Relaxed structures: Fm-3m Ir(110) on P-6m2 ZrTe(11-20)

5 cells of Ir(110) on 2 of ZrTe(11-20), with [001] along [0001]; the film is strained by +1.1% and −3.2% in the plane and +0.5% along its normal. The learned potential PET-MAD placed the film on the substrate, for up to three pairs of terminations. DFT then relaxed up to 6 Å on each side of the interface, with the rest of the substrate held and the rest of the film rigid, and the same atoms of each slab alone.

The interface (Ir45Te14Zr14), relaxed in r2SCAN+rVV10:
73
Lattice="3.8735 0 0 0 13.113 0 0 0 38.4" pbc="T T F"
Te 1.936 4.064 6.888
Te 1.936 10.62 6.888
Zr 3.869 6.012 7.785
Zr 3.869 12.569 7.785
Te 1.936 1.07 9.144
Zr 0.001 3.297 9.107
Te 1.936 7.626 9.144
Zr 0.001 9.854 9.107
Te 1.937 4.335 11.032
Zr 0 6.511 11.05
Te 1.937 10.892 11.032
Zr 0 13.068 11.05
Te 1.937 1.093 12.937
Zr 0 3.278 12.937
Te 1.937 7.649 12.937
Zr 0 9.835 12.937
Te 1.936 4.449 14.796
Te 1.937 10.866 14.841
Zr 0 13.037 14.759
Zr 0 6.638 14.901
Zr 3.873 3.144 16.489
Te 1.936 0.964 16.702
Zr 0 9.863 16.756
Te 1.936 7.568 17.008
Te 1.936 3.708 18.568
Te 1.936 11.079 18.575
Zr 3.871 0.857 19.208
Zr 3.871 6.394 19.246
Ir 1.934 2.181 20.727
Ir 1.934 12.628 20.715
Ir 1.934 4.841 20.825
Ir 1.934 7.446 20.817
Ir 1.934 9.982 20.867
Ir 3.87 0.865 21.997
Ir 3.87 6.11 22.055
Ir 3.87 8.732 22.145
Ir 3.87 11.325 22.134
Ir 3.87 3.493 22.15
Ir 1.934 2.16 23.428
Ir 1.934 12.671 23.42
Ir 1.934 4.801 23.464
Ir 1.934 7.413 23.501
Ir 1.934 10.046 23.491
Ir 3.871 3.48 24.829
Ir 3.87 11.361 24.839
Ir 3.87 0.865 24.857
Ir 3.87 6.102 24.868
Ir 3.87 8.732 24.852
Ir 1.933 2.174 26.21
Ir 1.933 4.796 26.21
Ir 1.933 7.419 26.21
Ir 1.933 10.041 26.21
Ir 1.933 12.664 26.21
Ir 3.871 0.863 27.534
Ir 3.871 3.485 27.534
Ir 3.871 6.108 27.534
Ir 3.871 8.73 27.534
Ir 3.871 11.353 27.534
Ir 1.935 2.173 28.914
Ir 1.935 4.795 28.914
Ir 1.935 7.418 28.914
Ir 1.935 10.041 28.914
Ir 1.935 12.663 28.914
Ir 0.001 0.862 30.314
Ir 0.001 3.485 30.314
Ir 0.001 6.107 30.314
Ir 0.001 8.73 30.314
Ir 0.001 11.353 30.314
Ir 1.939 2.174 31.524
Ir 1.939 4.796 31.524
Ir 1.939 7.419 31.524
Ir 1.939 10.041 31.524
Ir 1.939 12.664 31.524

The strained slab of Fm-3m Ir(110) alone (Ir45), relaxed in r2SCAN+rVV10:
45
Lattice="3.8735 0 0 0 13.113 0 0 0 24" pbc="T T F"
Ir 1.931 2.19 6.682
Ir 1.931 4.813 6.682
Ir 1.931 7.436 6.682
Ir 1.931 10.058 6.682
Ir 1.931 12.681 6.682
Ir 3.868 0.879 7.893
Ir 3.868 3.502 7.893
Ir 3.868 6.124 7.893
Ir 3.868 8.747 7.893
Ir 3.868 11.369 7.893
Ir 1.931 2.191 9.308
Ir 1.931 4.813 9.308
Ir 1.931 7.436 9.308
Ir 1.931 10.058 9.308
Ir 1.931 12.681 9.308
Ir 3.868 0.879 10.649
Ir 3.868 3.502 10.649
Ir 3.868 6.124 10.649
Ir 3.868 8.747 10.649
Ir 3.868 11.369 10.649
Ir 1.931 2.19 12.008
Ir 1.931 4.813 12.008
Ir 1.931 7.436 12.008
Ir 1.931 10.058 12.008
Ir 1.931 12.681 12.008
Ir 3.868 0.879 13.331
Ir 3.868 3.502 13.331
Ir 3.868 6.124 13.331
Ir 3.868 8.747 13.331
Ir 3.868 11.37 13.331
Ir 1.932 2.19 14.712
Ir 1.932 4.812 14.712
Ir 1.932 7.435 14.712
Ir 1.932 10.057 14.712
Ir 1.932 12.68 14.712
Ir 3.871 0.879 16.112
Ir 3.871 3.502 16.112
Ir 3.871 6.124 16.112
Ir 3.871 8.747 16.112
Ir 3.871 11.37 16.112
Ir 1.936 2.19 17.322
Ir 1.936 4.813 17.322
Ir 1.936 7.436 17.322
Ir 1.936 10.058 17.322
Ir 1.936 12.681 17.322
